Relaxed structures: Fd-3m YPt2(110) on P-6m2 WC(11-20)

2 cells of YPt2(110) on 6 of WC(11-20), with [1-10] along [0001]; the film is strained by +5.0% and −1.1% in the plane and −0.7% along its normal. The learned potential PET-MAD placed the film on the substrate, for up to three pairs of terminations. DFT then relaxed up to 6 Å on each side of the interface, with the rest of the substrate held and the rest of the film rigid, and the same atoms of each slab alone.

The strained slab of Fd-3m YPt2(110) alone (40 Pt and 20 Y atoms), relaxed in r2SCAN+rVV10:
60
Lattice="5.6658 0 0 0 15.0944 0 0 0 25.6" pbc="T T F"
Pt 4.3 0.08 6.977
Pt 1.47 4.55 6.977
Pt 4.301 7.627 6.976
Pt 1.467 12.097 6.977
Y 4.299 5.036 7.936
Y 1.467 7.142 7.932
Y 4.297 12.583 7.936
Y 1.465 14.69 7.933
Pt 0.029 2.286 8.236
Pt 2.862 2.342 8.236
Pt 0.028 9.835 8.234
Pt 2.861 9.888 8.237
Pt 4.236 0.452 9.515
Pt 1.403 4.176 9.515
Pt 4.24 8 9.515
Pt 1.402 11.723 9.515
Y 1.444 1.379 10.786
Y 4.274 3.249 10.785
Pt 0.03 6.115 10.793
Pt 2.863 6.061 10.788
Y 1.44 8.925 10.786
Y 4.275 10.795 10.785
Pt 2.89 13.587 10.789
Pt 0.057 13.682 10.793
Pt 4.244 0.424 12.127
Pt 1.419 4.205 12.127
Pt 4.244 7.971 12.127
Pt 1.419 11.752 12.127
Pt 0.001 2.313 13.459
Pt 2.833 2.315 13.467
Y 4.25 5.178 13.465
Y 1.414 6.994 13.465
Pt 0.001 9.86 13.459
Pt 2.833 9.862 13.467
Y 4.25 12.725 13.465
Y 1.414 14.541 13.465
Pt 4.249 0.439 14.829
Pt 1.41 4.191 14.829
Pt 4.249 7.986 14.829
Pt 1.41 11.738 14.829
Y 1.428 1.441 15.966
Y 4.261 3.181 15.966
Y 1.428 8.989 15.966
Y 4.261 10.728 15.966
Pt 0.009 6.099 16.08
Pt 2.841 6.078 16.076
Pt 0.009 13.646 16.08
Pt 2.841 13.625 16.076
Pt 4.245 0.153 17.756
Pt 1.412 4.482 17.761
Pt 4.245 7.7 17.756
Pt 1.412 12.03 17.761
Pt 0.006 2.309 18.324
Pt 2.836 2.325 18.324
Pt 0.006 9.856 18.324
Pt 2.836 9.872 18.324
Y 4.251 5.022 18.623
Y 1.421 7.159 18.626
Y 4.251 12.569 18.623
Y 1.421 14.706 18.626

The interface (48 C, 40 Pt, 48 W and 20 Y atoms), relaxed in r2SCAN+rVV10:
156
Lattice="5.6658 0 0 0 15.0944 0 0 0 38.4" pbc="T T F"
C 1.417 0.961 7.138
C 4.25 0.961 7.138
W 0 2.423 7.105
W 2.833 2.423 7.105
C 1.417 5.992 7.138
C 4.25 5.992 7.138
W 0 7.454 7.105
W 2.833 7.454 7.105
C 1.417 11.024 7.138
C 4.25 11.024 7.138
W 0 12.486 7.105
W 2.833 12.486 7.105
W 0.001 0.006 8.402
W 2.834 0.006 8.402
C 1.415 3.365 8.434
C 4.248 3.365 8.434
W 0.001 5.037 8.402
W 2.834 5.037 8.402
C 1.415 8.396 8.434
C 4.248 8.396 8.434
W 0.001 10.069 8.402
W 2.834 10.069 8.402
C 1.415 13.428 8.434
C 4.248 13.428 8.434
C 1.415 0.836 9.903
C 4.248 0.836 9.903
W 0 2.526 9.903
W 2.833 2.526 9.903
C 1.415 5.867 9.903
C 4.248 5.867 9.903
W 0 7.557 9.903
W 2.833 7.557 9.903
C 1.415 10.899 9.903
C 4.248 10.899 9.903
W 0 12.589 9.903
W 2.833 12.589 9.903
W 0.001 0 11.348
W 2.834 0 11.348
W 0.001 5.031 11.348
W 2.834 5.031 11.348
W 0.001 10.063 11.348
W 2.834 10.063 11.348
C 1.414 3.351 11.352
C 4.247 3.351 11.352
C 1.414 8.382 11.352
C 4.247 8.382 11.352
C 1.414 13.414 11.352
C 4.247 13.414 11.352
C 1.417 0.845 12.79
C 4.249 0.847 12.787
W 0.001 2.524 12.804
W 2.835 2.524 12.806
C 1.419 5.879 12.798
C 4.252 5.88 12.801
W 0 7.551 12.815
W 2.833 7.55 12.815
C 1.416 10.899 12.8
C 4.246 10.897 12.801
W 2.831 12.574 12.806
W 5.664 12.574 12.807
W 0.003 0.005 14.22
W 2.83 0.004 14.221
C 1.423 3.367 14.245
C 4.248 13.408 14.246
C 4.253 3.368 14.255
W 0.006 5.049 14.255
W 2.84 5.051 14.254
C 1.416 8.388 14.275
C 4.248 8.385 14.27
W 2.83 10.061 14.257
W 5.662 10.06 14.256
C 1.414 13.407 14.255
C 1.414 0.86 15.683
C 4.25 0.867 15.653
W 0.002 2.524 15.711
W 2.842 2.521 15.722
C 1.435 5.89 15.69
C 4.265 5.889 15.744
C 1.41 10.899 15.733
C 4.247 10.904 15.699
W 0.001 12.567 15.722
W 2.831 12.573 15.728
W 2.83 7.583 15.759
W 5.665 7.583 15.758
C 1.439 3.48 16.953
C 4.218 8.573 17.015
C 4.241 13.495 16.996
W 2.873 15.046 17.023
W 5.615 15.041 17.018
C 4.281 3.443 17.102
W 0.041 4.971 17.113
W 2.853 4.96 17.126
C 1.409 8.579 17.091
C 1.396 13.556 17.055
W 2.837 10.127 17.169
W 5.616 10.092 17.168
Pt 1.377 7.082 18.426
Pt 3.822 12.379 18.625
Y 1.159 2.17 18.84
Y 4.21 7.319 18.996
Pt 1.099 11.672 18.977
Pt 1.436 14.38 19.171
Pt 4.402 4.17 19.315
Pt 1.734 4.677 19.62
Y 4.089 0.401 19.809
Pt 4.487 10.057 19.782
Y 1.716 9.304 20.264
Pt 5.283 13.22 20.849
Pt 0.052 6.129 20.973
Pt 2.909 2.659 21.112
Pt 1.19 0.484 21.718
Y 2.461 12.844 21.697
Y 2.912 5.484 21.988
Y 5.662 3.318 22.054
Pt 4.138 8.226 22.072
Y 5.256 10.943 22.39
Pt 4.021 0.505 22.518
Pt 1.259 7.954 22.61
Pt 2.506 10.215 23.175
Pt 5.229 6.123 23.547
Pt 5.59 13.721 23.495
Pt 2.302 2.192 23.661
Y 5.356 1.341 24.877
Pt 1.107 4.206 24.871
Pt 3.939 4.204 24.879
Y 2.52 7.072 24.877
Y 5.356 8.888 24.877
Pt 1.107 11.753 24.871
Pt 3.939 11.751 24.879
Y 2.52 14.619 24.877
Pt 5.355 6.112 26.154
Pt 5.355 13.66 26.154
Pt 2.517 2.381 26.296
Pt 2.517 9.928 26.296
Y 5.357 3.307 27.449
Y 5.357 10.854 27.449
Pt 1.112 0.435 27.483
Pt 3.933 0.438 27.479
Y 2.527 5.129 27.47
Pt 1.112 7.982 27.483
Pt 3.933 7.985 27.479
Y 2.527 12.676 27.47
Pt 5.354 6.094 28.774
Pt 5.354 13.642 28.774
Pt 2.522 1.96 29.231
Pt 2.522 9.507 29.231
Pt 1.137 4.144 29.86
Pt 3.917 4.136 29.863
Pt 1.137 11.691 29.86
Pt 3.917 11.683 29.863
Y 5.356 1.423 30.182
Y 5.356 8.97 30.182
Y 2.525 6.84 30.36
Y 2.525 14.387 30.36
Pt 5.352 6.499 31.31
Pt 5.352 14.046 31.31

The strained slab of Fd-3m YPt2(110) alone (40 Pt and 20 Y atoms), relaxed in r2SCAN+rVV10:
60
Lattice="5.6658 0 0 0 15.0944 0 0 0 26.88" pbc="T T F"
Pt 0.045 6.477 7.004
Pt 0.214 14.023 7.012
Y 2.918 6.842 7.998
Y 2.986 14.392 8.004
Y 0.157 1.385 8.192
Y 0.078 8.93 8.19
Pt 1.562 4.098 8.475
Pt 4.346 4.15 8.479
Pt 4.334 11.623 8.475
Pt 1.552 11.715 8.479
Pt 2.986 1.949 9.123
Pt 2.888 9.493 9.121
Pt 0.167 6.09 9.534
Pt 0.035 13.632 9.536
Pt 1.628 0.336 10.809
Pt 4.243 7.883 10.807
Pt 4.451 0.507 10.88
Y 0.103 3.297 10.888
Y 2.923 5.114 10.853
Pt 1.419 8.056 10.884
Y 0.115 10.843 10.888
Y 2.962 12.661 10.854
Pt 2.906 2.354 12.073
Pt 0.091 6.081 12.138
Pt 2.975 9.901 12.074
Pt 0.108 13.629 12.139
Y 0.105 1.333 13.477
Pt 1.521 4.198 13.472
Pt 4.353 4.195 13.48
Y 2.935 7.064 13.477
Y 0.105 8.88 13.477
Pt 1.521 11.745 13.472
Pt 4.353 11.743 13.48
Y 2.935 14.611 13.477
Pt 0.104 6.104 14.755
Pt 0.104 13.652 14.755
Pt 2.932 2.373 14.897
Pt 2.932 9.92 14.897
Pt 1.526 0.427 16.084
Pt 4.347 0.43 16.079
Y 0.106 3.298 16.05
Y 2.942 5.121 16.071
Pt 1.526 7.974 16.084
Pt 4.347 7.977 16.079
Y 0.106 10.846 16.05
Y 2.942 12.668 16.071
Pt 0.102 6.086 17.375
Pt 0.102 13.633 17.375
Pt 2.937 1.952 17.832
Pt 2.937 9.499 17.832
Pt 1.552 4.135 18.461
Pt 4.332 4.128 18.464
Pt 1.552 11.683 18.461
Pt 4.332 11.675 18.464
Y 0.105 1.415 18.783
Y 0.105 8.962 18.783
Y 2.94 6.832 18.961
Y 2.94 14.379 18.961
Pt 0.101 6.49 19.911
Pt 0.101 14.038 19.911

The interface (48 C, 40 Pt, 48 W and 20 Y atoms), relaxed in r2SCAN+rVV10:
156
Lattice="5.6658 0 0 0 15.0944 0 0 0 38.4" pbc="T T F"
W 0 2.423 7.317
W 2.833 2.423 7.317
W 0 7.454 7.317
W 2.833 7.454 7.317
W 0 12.486 7.317
W 2.833 12.486 7.317
C 1.417 0.961 7.35
C 4.25 0.961 7.35
C 1.417 5.992 7.35
C 4.25 5.992 7.35
C 1.417 11.024 7.35
C 4.25 11.024 7.35
W 0.001 0.006 8.614
W 2.834 0.006 8.614
C 1.415 3.365 8.646
C 4.248 3.365 8.646
W 0.001 5.037 8.614
W 2.834 5.037 8.614
C 1.415 8.396 8.646
C 4.248 8.396 8.646
W 0.001 10.069 8.614
W 2.834 10.069 8.614
C 1.415 13.428 8.646
C 4.248 13.428 8.646
C 1.415 0.836 10.115
C 4.248 0.836 10.115
W 0 2.526 10.115
W 2.833 2.526 10.115
C 1.415 5.867 10.115
C 4.248 5.867 10.115
W 0 7.557 10.115
W 2.833 7.557 10.115
C 1.415 10.899 10.115
C 4.248 10.899 10.115
W 0 12.589 10.115
W 2.833 12.589 10.115
W 0.001 0 11.56
W 2.834 0 11.56
C 1.414 3.351 11.565
C 4.247 3.351 11.565
W 0.001 5.031 11.56
W 2.834 5.031 11.56
C 1.414 8.382 11.565
C 4.247 8.382 11.565
W 0.001 10.063 11.56
W 2.834 10.063 11.56
C 1.414 13.414 11.565
C 4.247 13.414 11.565
C 1.418 0.847 13.013
C 4.248 0.847 13.013
W 0 2.515 13.032
W 2.832 2.518 13.029
C 1.415 5.866 13.006
C 4.25 5.866 13.006
W 0 7.542 13.023
W 2.833 7.542 13.023
C 1.418 10.906 13.005
C 4.248 10.906 13.005
W 0 12.585 13.022
W 2.833 12.584 13.024
W 2.833 5.021 14.447
W 0 10.06 14.434
W 2.833 10.065 14.445
W 0 0.014 14.459
W 2.833 0.021 14.465
C 1.414 3.344 14.495
C 4.251 3.344 14.495
W 0 5.023 14.458
C 1.419 8.37 14.473
C 4.247 8.37 14.473
C 1.415 13.422 14.475
C 4.25 13.422 14.475
C 1.422 0.874 15.928
C 4.242 0.874 15.928
C 1.394 5.861 15.88
C 4.272 5.861 15.88
C 1.448 10.912 15.887
C 4.217 10.911 15.888
W 0 12.585 15.942
W -0.001 2.54 15.992
W 2.832 2.558 16.005
W 0 7.525 15.954
W 2.833 7.542 15.952
W 2.833 12.573 15.952
W 0 10.007 17.141
W 2.833 5.128 17.23
W 2.833 9.932 17.304
C 1.442 13.502 17.285
C 4.222 13.502 17.286
W -0.001 15.013 17.257
W 2.832 15.058 17.31
C 1.423 3.481 17.402
C 4.24 3.481 17.402
W 0 5.037 17.403
C 1.388 8.411 17.352
C 4.277 8.412 17.352
Pt 1.433 6.83 18.951
Pt 4.231 6.827 18.955
Y 5.66 2.239 19.196
Y 2.824 12.023 19.209
Pt 1.359 14.489 19.492
Pt 4.302 14.484 19.491
Y 2.826 3.709 19.56
Y 5.652 9.553 19.743
Pt 0.001 5.03 20.469
Pt 2.826 8.738 20.538
Pt 2.833 1.236 20.638
Pt 0.001 12.507 20.685
Y 2.847 6.022 21.746
Y 0 0.308 21.989
Pt 1.388 3.127 21.997
Pt 4.279 3.126 21.994
Pt 1.442 10.627 22.022
Pt 4.204 10.641 22.016
Y 0.015 7.654 22.123
Y 2.832 13.495 22.081
Pt 2.836 1.266 23.315
Pt 5.663 4.993 23.271
Pt 2.838 8.709 23.257
Pt 5.663 12.492 23.329
Y 0.003 2.193 24.617
Y 2.832 4.01 24.617
Pt 1.419 6.875 24.611
Pt 4.251 6.878 24.619
Y 0.003 9.74 24.617
Y 2.832 11.557 24.617
Pt 1.419 14.422 24.611
Pt 4.251 14.425 24.619
Pt 2.83 1.213 25.959
Pt 0.004 4.994 25.959
Pt 2.83 8.76 25.959
Pt 0.004 12.541 25.959
Y 0.001 0.259 27.291
Pt 1.421 3.106 27.277
Pt 4.255 3.101 27.27
Y 2.835 5.942 27.291
Y 0.001 7.806 27.291
Pt 4.255 10.648 27.27
Pt 1.421 10.653 27.277
Y 2.835 13.49 27.291
Pt 2.836 1.206 28.566
Pt 0.001 4.999 28.567
Pt 2.836 8.754 28.566
Pt 0.001 12.546 28.567
Pt 1.417 6.879 29.838
Pt 4.248 6.876 29.84
Pt 1.417 14.426 29.838
Pt 4.248 14.423 29.84
Y 5.664 2.034 30.235
Y 2.832 4.177 30.238
Y 5.664 9.582 30.235
Y 2.832 11.724 30.238
Pt 2.825 1.573 31.117
Pt 5.659 4.643 31.12
Pt 2.825 9.12 31.117
Pt 5.659 12.19 31.12

The strained slab of Fd-3m YPt2(110) alone (40 Pt and 20 Y atoms), relaxed in r2SCAN+rVV10:
60
Lattice="5.6658 0 0 0 15.0944 0 0 0 25.6" pbc="T T F"
Y 0.014 1.968 6.999
Y 2.847 4.122 6.999
Y 0.011 9.518 7.003
Y 2.844 11.667 7.002
Pt 1.415 6.819 7.263
Pt 4.249 6.817 7.262
Pt 1.417 14.366 7.261
Pt 4.248 14.364 7.262
Pt 2.832 1.423 7.872
Pt 0 4.667 7.873
Pt 2.835 8.969 7.87
Pt 0.003 12.216 7.872
Pt 4.356 2.956 9.51
Pt 1.523 3.131 9.513
Pt 4.31 10.542 9.512
Pt 1.477 10.639 9.514
Y 0.011 0.128 9.617
Y 2.845 5.958 9.618
Y 0.009 7.677 9.619
Y 2.842 13.503 9.619
Pt 2.827 1.149 10.763
Pt 5.654 4.938 10.763
Pt 2.833 8.695 10.764
Pt 5.66 12.487 10.764
Y 0.007 2.133 12.132
Y 2.836 3.95 12.132
Pt 1.423 6.816 12.127
Pt 4.255 6.818 12.135
Y 0.007 9.681 12.132
Y 2.836 11.497 12.132
Pt 1.423 14.363 12.127
Pt 4.255 14.366 12.135
Pt 2.834 1.153 13.475
Pt 0.008 4.934 13.474
Pt 2.834 8.7 13.475
Pt 0.008 12.482 13.474
Y 0.005 0.199 14.807
Pt 1.425 3.047 14.793
Pt 4.259 3.041 14.786
Y 2.839 5.883 14.806
Y 0.005 7.747 14.807
Pt 1.425 10.594 14.793
Pt 4.259 10.588 14.786
Y 2.839 13.43 14.806
Pt 2.84 1.147 16.082
Pt 0.005 4.939 16.083
Pt 2.84 8.694 16.082
Pt 0.005 12.487 16.083
Pt 1.421 6.819 17.353
Pt 4.252 6.817 17.356
Pt 1.421 14.366 17.353
Pt 4.252 14.364 17.356
Y 0.003 1.975 17.751
Y 2.836 4.117 17.754
Y 0.003 9.522 17.751
Y 2.836 11.665 17.754
Pt 2.829 1.514 18.633
Pt 5.663 4.584 18.636
Pt 2.829 9.061 18.633
Pt 5.663 12.131 18.636
